Relaxed surfaces of Te3InSb (P321)

Miller indices refer to the conventional cell with roughly a = 11.3 Å, c = 21.1 Å. A slab's termination, or an adsorbate's site, needn't be the most stable one. Unless it was free, the lattice is the bulk crystal's, which may come from another functional.

A (0001) slab (14 In, 14 Sb and 42 Te atoms), relaxed in r2SCAN+rVV10:
70
Lattice="11.2769 0 0 -5.6384 9.7661 0 0 0 32.256" pbc="T T F"
Te 6.44 0.915 7.232
Te -0.807 2.328 7.24
Te 3.211 3.732 7.232
Te 7.265 5.12 7.232
Te 0 6.511 7.238
Te 4.026 7.903 7.24
Te -3.219 9.301 7.24
Sb 8.86 0.459 8.927
Sb 1.606 1.863 8.927
Sb 5.638 3.255 8.926
Sb -1.62 4.647 8.919
Sb 2.424 6.04 8.919
Sb 6.449 7.444 8.927
Sb -0.804 8.845 8.919
Te 0 0 10.877
Te 4.042 1.401 10.888
Te 8.042 2.8 10.888
Te 0.81 4.184 10.909
Te 4.831 5.565 10.888
Te -2.42 6.972 10.909
Te 1.61 8.376 10.909
In -0.771 2.356 12.833
In 3.984 7.921 12.833
In -3.213 9.256 12.833
In 6.412 0.936 12.86
In 3.243 3.745 12.86
In 7.26 5.085 12.86
In 0 6.511 12.868
Te 8.866 0.52 14.291
Te 1.655 1.828 14.291
Te 6.394 7.418 14.291
Te 5.638 3.255 14.368
Te -1.596 4.654 14.354
Te 2.406 6.057 14.354
Te -0.811 8.821 14.354
Te 4.828 0.945 17.902
Te 8.045 3.709 17.902
Te 4.043 5.113 17.902
Te 0 6.511 17.888
Te 0.755 2.348 17.965
Te -3.983 7.938 17.965
Te 3.228 9.246 17.965
In 2.426 0.51 19.423
In 9.622 1.846 19.423
In 5.638 3.255 19.388
In 1.622 4.681 19.396
In -2.395 6.021 19.396
In 4.868 7.41 19.423
In 0.774 8.83 19.396
Te 7.248 1.39 21.347
Te 3.218 2.794 21.347
Te 6.449 5.582 21.347
Te 0 0 21.379
Te -0.807 4.201 21.368
Te 2.404 6.966 21.368
Te -1.596 8.365 21.368
Sb 4.835 0.921 23.337
Sb 0.811 2.322 23.329
Sb 8.062 3.726 23.337
Sb 4.019 5.119 23.337
Sb 0 6.511 23.33
Sb -4.033 7.903 23.329
Sb 3.222 9.307 23.329
Te 2.419 0.465 25.016
Te 9.665 1.863 25.016
Te 5.638 3.255 25.018
Te 1.627 4.646 25.024
Te -2.428 6.034 25.024
Te 4.831 7.438 25.016
Te 0.801 8.852 25.024

A (0001) slab (14 In, 14 Sb and 42 Te atoms), relaxed in r2SCAN+rVV10:
70
Lattice="11.2769 0 0 -5.6384 9.7661 0 0 0 32.1654" pbc="T T F"
Te 4.84 0.931 7.22
Te 0.818 2.32 7.242
Te 8.05 3.726 7.22
Te 4.025 5.109 7.22
Te 0 6.511 7.183
Te -4.039 7.898 7.242
Te 3.221 9.315 7.242
In 2.433 0.452 8.707
In 9.669 1.881 8.707
In 5.638 3.255 8.692
In 1.601 4.67 8.691
In -2.395 6.045 8.691
In 4.814 7.433 8.707
In 0.794 8.817 8.691
Te -0.826 4.194 10.638
Te 2.419 6.954 10.638
Te -1.593 8.384 10.638
Te 0 0 10.671
Te 7.254 1.405 10.672
Te 3.228 2.781 10.672
Te 6.433 5.58 10.672
Sb 4.839 0.943 12.633
Sb 0.807 2.331 12.607
Sb 8.041 3.719 12.633
Sb 4.035 5.104 12.633
Sb -4.023 7.901 12.607
Sb 3.216 9.3 12.607
Sb 0 6.511 12.658
Te 2.406 0.506 14.294
Te 9.636 1.831 14.294
Te 5.638 3.255 14.35
Te 1.586 4.659 14.339
Te -2.396 6.063 14.339
Te 4.873 7.43 14.294
Te 0.811 8.81 14.339
Te 6.449 0.956 17.826
Te 3.242 3.703 17.826
Te 7.224 5.107 17.826
Te 0 6.511 17.815
Te -0.765 2.337 17.871
Te 3.997 7.935 17.871
Te -3.232 9.26 17.871
Sb 5.638 3.255 19.507
Sb -1.603 4.662 19.533
Sb 2.403 6.047 19.533
Sb -0.799 8.824 19.533
Sb 8.854 0.466 19.558
Sb 1.615 1.865 19.558
Sb 6.446 7.435 19.558
Te 0 0 21.494
Te 4.045 1.382 21.528
Te 8.057 2.812 21.528
Te 0.795 4.186 21.493
Te 4.813 5.572 21.528
Te -2.41 6.985 21.493
Te 1.616 8.361 21.493
In 6.433 0.949 23.474
In -0.825 2.333 23.458
In 3.244 3.721 23.474
In 7.239 5.097 23.474
In 0 6.511 23.473
In 4.03 7.885 23.458
In -3.205 9.314 23.458
Te 8.859 0.451 24.924
Te 1.6 1.868 24.924
Te -1.613 4.657 24.945
Te 2.412 6.04 24.945
Te 6.456 7.446 24.924
Te -0.799 8.835 24.945
Te 5.638 3.255 24.982
